Relaxed crystal structures

InAsO4·H2O (P-1), relaxed in r2SCAN:
{"group": "P-1", "cell": {"a": 5.522, "b": 5.707, "c": 6.715, "alpha": 98.66, "beta": 94.57, "gamma": 107.31}, "sites": [["In", "2i", 0.1329, 0.227, 0.219], ["H", "2i", 0.3929, 0.8622, 0.2606], ["H", "2i", 0.4276, 0.8832, 0.7901], ["As", "2i", 0.2367, 0.3794, 0.7432], ["O", "2i", 0.0559, 0.262, 0.5193], ["O", "2i", 0.1453, 0.1522, 0.889], ["O", "2i", 0.183, 0.6417, 0.8547], ["O", "2i", 0.4179, 0.0416, 0.2704], ["O", "2i", 0.4458, 0.5662, 0.2606]]}

As2O3 (I-43d), relaxed in r2SCAN:
{"group": "I-43d", "cell": {"a": 8.656}, "sites": [["As", "16c", 0.0785, 0.0785, 0.0785], ["O", "24d", 0.168, 0, 0.25]]}

As2O3 (R3m), relaxed in r2SCAN:
{"group": "R3m", "cell": {"a": 5.306, "c": 11.457}, "sites": [["As", "3a", 0, 0, 0.0002], ["As", "3a", 0, 0, 0.3333], ["O", "9b", 0.1666, 0.8334, 0.9177]]}

HAsO2 (Cmm2), relaxed in r2SCAN:
{"group": "Cmm2", "cell": {"a": 5.273, "b": 9.129, "c": 4.221}, "sites": [["As", "4e", 0, 0.333, 0.238], ["O", "2b", 0, 0.5, 0.0048], ["O", "4c", 0.25, 0.25, 0.0144], ["O", "2a", 0, 0, 0.557], ["H", "4d", 0.1429, 0, 0.7014]]}

HAsO2 (Iba2), relaxed in r2SCAN:
{"group": "Iba2", "cell": {"a": 5.248, "b": 9.106, "c": 8.44}, "sites": [["H", "8c", 0.0656, 0.0738, 0], ["As", "8c", 0.0287, 0.3338, 0.2346], ["O", "4a", 0, 0, 0.0724], ["O", "4b", 0, 0.5, 0.3461], ["O", "8c", 0.2071, 0.2329, 0.8488]]}

As2O3 (Cmc21), relaxed in r2SCAN:
{"group": "Cmc2_1", "cell": {"a": 5.249, "b": 8.273, "c": 8.135}, "sites": [["As", "4a", 0, 0.4316, 0], ["As", "4a", 0, 0.8439, 0.2146], ["O", "4a", 0, 0.6414, 0.2935], ["O", "8b", 0.2492, 0.3009, 0.0727]]}

As2O3 (Pna21), relaxed in r2SCAN:
{"group": "Pna2_1", "cell": {"a": 8.444, "b": 5.051, "c": 7.935}, "sites": [["As", "4a", 0.0636, 0.0007, 0], ["As", "4a", 0.1507, 0.4968, 0.2288], ["O", "4a", 0.1495, 0.0514, 0.7963], ["O", "4a", 0.1663, 0.6967, 0.0424], ["O", "4a", 0.1995, 0.1943, 0.1241]]}

As2O3 (Cc), relaxed in r2SCAN:
{"group": "Cc", "cell": {"a": 5.036, "b": 8.564, "c": 7.945, "beta": 89.05}, "sites": [["As", "4a", 0.0007, 0.067, 0], ["As", "4a", 0.4916, 0.1527, 0.2289], ["O", "4a", 0.0506, 0.1508, 0.796], ["O", "4a", 0.6945, 0.1673, 0.0418], ["O", "4a", 0.192, 0.2017, 0.1237]]}
